Relaxed surfaces of InAlF4 (Cc)

Miller indices refer to the conventional cell with roughly a = 13.6 Å, b = 5.0 Å, c = 5.1 Å, beta = 111.3°. A slab's termination, or an adsorbate's site, needn't be the most stable one. Unless it was free, the lattice is the bulk crystal's, which may come from another functional.

A (100) slab (4 Al, 16 F and 4 In atoms), relaxed in r2SCAN with the first 6 atoms held:
24
Lattice="4.9777 0 0 0 5.1522 0 0 0 27.1284" pbc="T T F"
F 0.746 2.022 12.073
F 4.232 4.598 12.073
In 1.351 0.131 13.564
In 3.627 2.707 13.564
F 0.747 2.03 15.054
F 4.23 4.606 15.054
In 1.334 0.061 7.529
F 1.698 2.065 8.659
F 3.25 4.734 8.672
F 0.141 0.656 9.99
F 4.873 3.265 9.993
Al 1.245 2.096 10.368
Al 3.738 4.655 10.368
F 2.38 3.475 10.73
F 2.605 0.899 10.759
F 2.429 0.689 16.395
F 2.54 3.268 16.368
Al 1.24 2.033 16.76
Al 3.733 4.621 16.763
F 4.907 0.809 17.15
F 0.034 3.35 17.14
F 1.74 2.042 18.457
F 3.272 4.53 18.469
In 3.655 2.53 19.592

A (010) slab (10 Al, 40 F and 10 In atoms), relaxed in r2SCAN:
60
Lattice="5.1522 0 0 -0.0523 12.7884 0 0 0 26.8902" pbc="T T F"
In 4.968 5.975 6.765
F 3.09 4.78 7.598
F 3.676 9.602 7.647
F 0.748 4.052 7.661
F 1.916 7.673 7.705
In 4.571 11.708 7.887
F 1.458 10.618 8.022
F 2.388 2.048 8.423
Al 2.199 9.126 8.512
Al 2.176 3.73 8.622
F 0.75 8.864 9.631
F 3.588 3.86 9.797
F 3.216 8.974 9.969
F 1.119 3.825 10.077
F 4.676 11.023 10.175
In 2.787 0.531 10.275
F 4.801 1.748 10.42
Al 4.762 9.431 10.949
In 2.666 6.427 11.04
Al 4.791 3.384 11.094
F 4.734 7.793 11.604
F 4.722 5.034 11.715
F 1.021 9.939 11.973
F 3.356 2.897 12.144
F 3.61 9.976 12.268
F 0.782 2.889 12.425
F 2.202 7.889 12.965
F 2.127 4.958 13.11
In 0.118 12.767 13.131
Al 2.189 9.627 13.355
Al 2.215 3.233 13.536
In 0.144 6.373 13.759
F 2.101 11.352 13.78
F 2.228 1.494 13.925
F 0.755 9.283 14.465
F 3.636 3.582 14.622
F 3.33 9.291 14.746
F 1.047 3.545 14.917
F 4.695 11.428 15.176
F 4.76 1.399 15.287
Al 4.765 9.778 15.796
In 2.693 0.033 15.85
Al 4.788 3.037 15.942
F 4.775 8.142 16.47
In 2.761 6.925 16.615
F 4.702 4.628 16.715
F 1.092 10.219 16.813
F 3.242 2.58 16.922
F 3.562 10.255 17.093
F 0.776 2.47 17.259
Al 2.15 10.124 18.268
Al 2.225 2.732 18.378
F 2.362 8.442 18.467
F 1.484 4.224 18.868
In 4.597 5.314 19.003
F 1.943 1.279 19.185
F 3.702 3.208 19.243
F 0.722 10.446 19.229
F 3.064 11.174 19.293
In 4.942 12.369 20.125

A (100) slab (4 Al, 16 F and 4 In atoms), relaxed in r2SCAN with the first 10 atoms held:
24
Lattice="4.9777 0 0 0 5.1522 0 0 0 25.6381" pbc="T T F"
F 0.746 2.022 10.583
F 4.232 4.598 10.583
In 1.351 0.131 12.074
In 3.627 2.707 12.074
F 0.747 2.03 13.564
F 4.23 4.606 13.564
F 2.436 0.693 14.892
F 2.542 3.269 14.892
Al 1.244 2.04 15.271
Al 3.734 4.616 15.271
F 2.037 1.86 7.315
F 2.941 4.436 7.315
F 4.853 0.753 8.544
F 0.125 3.33 8.544
Al 1.257 1.928 8.811
Al 3.721 4.504 8.811
F 2.319 0.506 9.513
F 2.659 3.082 9.513
F 4.93 0.79 15.674
F 0.048 3.367 15.674
F 1.748 2.014 16.983
F 3.229 4.59 16.983
In 1.056 1.712 19.024
In 3.922 4.288 19.024

A (100) slab (4 Al, 16 F and 4 In atoms), relaxed in r2SCAN with the first 10 atoms held:
24
Lattice="4.9777 0 0 0 5.1522 0 0 0 25.6381" pbc="T T F"
F 0.746 2.022 10.583
F 4.232 4.598 10.583
In 1.351 0.131 12.074
In 3.627 2.707 12.074
F 0.747 2.03 13.564
F 4.23 4.606 13.564
F 2.436 0.693 14.892
F 2.542 3.269 14.892
Al 1.244 2.04 15.271
Al 3.734 4.616 15.271
F 2.015 1.859 7.305
F 2.962 4.435 7.305
F 4.848 0.759 8.549
F 0.13 3.335 8.549
Al 1.255 1.929 8.809
Al 3.723 4.505 8.809
F 2.318 0.504 9.507
F 2.66 3.08 9.507
F 4.94 0.78 15.708
F 0.038 3.356 15.708
F 1.779 2.009 16.984
F 3.198 4.585 16.984
In 1.309 0.768 18.798
In 3.669 3.344 18.798
